Relaxed structures: P63/mmc Ru(0001) on Fm-3m Ir(111)

1 cell of Ru(0001) on 1 of Ir(111), with [1-210] along [10-1]; the film is strained by +0.4% and +0.4% in the plane and +0.0% along its normal. The learned potential PET-MAD placed the film on the substrate, for up to three pairs of terminations. DFT then relaxed up to 6 Å on each side of the interface, with the rest of the substrate held and the rest of the film rigid, and the same atoms of each slab alone.

The interface (Ir6Ru6), relaxed in r2SCAN+rVV10:
12
Lattice="2.71 0 0 -1.355 2.347 0 0 0 38.4" pbc="T T F"
Ir 1.359 0.781 7.324
Ir 0.003 1.563 9.488
Ir 0 0 11.69
Ir 1.349 0.786 13.91
Ir 0.003 1.564 16.114
Ir 2.684 0.018 18.37
Ru 1.338 0.795 20.535
Ru 2.695 0.011 22.63
Ru 1.358 0.783 24.749
Ru 2.693 0.013 26.872
Ru 1.337 0.796 29.02
Ru 2.693 0.014 31.068

The slab of Fm-3m Ir(111) alone (Ir6), relaxed in r2SCAN+rVV10:
6
Lattice="2.71 0 0 -1.355 2.347 0 0 0 24" pbc="T T F"
Ir 1.359 0.781 6.516
Ir 0.003 1.563 8.681
Ir 0 0 10.882
Ir 1.364 0.778 13.108
Ir 0.003 1.564 15.31
Ir 2.693 0.01 17.477

The strained slab of P63/mmc Ru(0001) alone (Ru6), relaxed in r2SCAN+rVV10:
6
Lattice="2.71 0 0 -1.355 2.347 0 0 0 24" pbc="T T F"
Ru 1.361 0.786 6.776
Ru 0.002 0.006 8.806
Ru 1.366 0.783 10.931
Ru 0.005 0.004 13.055
Ru 1.359 0.788 15.203
Ru 0.006 0.006 17.251
